Relaxed structures from a DFT study of gaseous MgH(iPr); name: hydrido(isopropyl)magnesium

They can include metastable forms and fragments. An ion may have rearranged or come apart. Learned potentials proposed many of the starting structures.

The neutral form of MgH(iPr) (3 C, 8 H and 1 Mg atoms, singlet), relaxed in ωB97X-D3(BJ):
12
pbc="F F F"
Mg -0.692 -0.752 1.897
H -1.086 -1.032 3.536
C 1.324 -0.314 -0.337
C -0.194 -0.383 -0.114
C -0.863 0.887 -0.659
H 1.573 -0.134 -1.393
H 1.781 0.505 0.233
H 1.834 -1.236 -0.039
H -0.572 -1.231 -0.704
H -0.607 1.063 -1.714
H -1.956 0.845 -0.597
H -0.544 1.782 -0.11

The cation of MgH(iPr) (3 C, 8 H and 1 Mg atoms, charge +1, doublet), relaxed in ωB97X-D3(BJ):
12
pbc="F F F"
Mg -1.178 -0.178 1.431
H -1.901 0.229 2.864
C 1.249 -0.57 0.284
C -0.039 -0.529 -0.482
C -0.584 0.778 -0.982
H 2.079 -0.431 -0.427
H 1.365 0.25 1.008
H 1.426 -1.53 0.776
H -0.333 -1.429 -1.016
H 0.012 1.09 -1.855
H -1.617 0.71 -1.331
H -0.479 1.61 -0.269

The anion of MgH(iPr) (3 C, 8 H and 1 Mg atoms, charge -1, doublet), relaxed in ωB97X-D3(BJ):
12
pbc="F F F"
Mg 1.235 -1.274 1.409
H 1.552 -2.769 0.477
C 0.764 0.824 -0.75
C 0.073 0.329 0.523
C -1.329 -0.18 0.178
H 0.167 1.577 -1.301
H 0.944 -0.001 -1.453
H 1.739 1.28 -0.538
H -0.029 1.179 1.212
H -1.896 -0.462 1.074
H -1.937 0.567 -0.368
H -1.283 -1.07 -0.464

The neutral form of Mg(iPr) (3 C, 7 H and 1 Mg atoms, doublet), relaxed in ωB97X-D3(BJ):
11
pbc="F F F"
Mg 0.118 -1.665 1.887
C -0.91 0.82 0.424
C 0.339 -0.063 0.467
C 0.685 -0.596 -0.925
H -1.794 0.256 0.104
H -0.793 1.65 -0.288
H -1.142 1.261 1.399
H 1.182 0.538 0.832
H 1.609 -1.183 -0.929
H -0.109 -1.24 -1.321
H 0.816 0.221 -1.649

The cation of Mg(iPr) (3 C, 7 H and 1 Mg atoms, charge +1, singlet), relaxed in ωB97X-D3(BJ):
11
pbc="F F F"
Mg 0.141 -1.601 1.875
C -0.927 0.821 0.43
C 0.332 -0.036 0.432
C 0.683 -0.626 -0.928
H -1.804 0.271 0.082
H -0.773 1.652 -0.27
H -1.15 1.259 1.405
H 1.18 0.512 0.854
H 1.602 -1.216 -0.915
H -0.124 -1.239 -1.335
H 0.84 0.203 -1.629

The anion of Mg(iPr) (3 C, 7 H and 1 Mg atoms, charge -1, singlet), relaxed in ωB97X-D3(BJ):
11
pbc="F F F"
Mg -1.41 -0.544 2.093
C -0.661 -0.587 -0.936
C 0.035 -0.42 0.414
C 0.812 0.896 0.442
H -1.168 -1.557 -1.019
H -1.434 0.182 -1.083
H 0.024 -0.504 -1.803
H 0.755 -1.247 0.535
H 0.134 1.76 0.383
H 1.527 1.009 -0.396
H 1.385 1.014 1.371
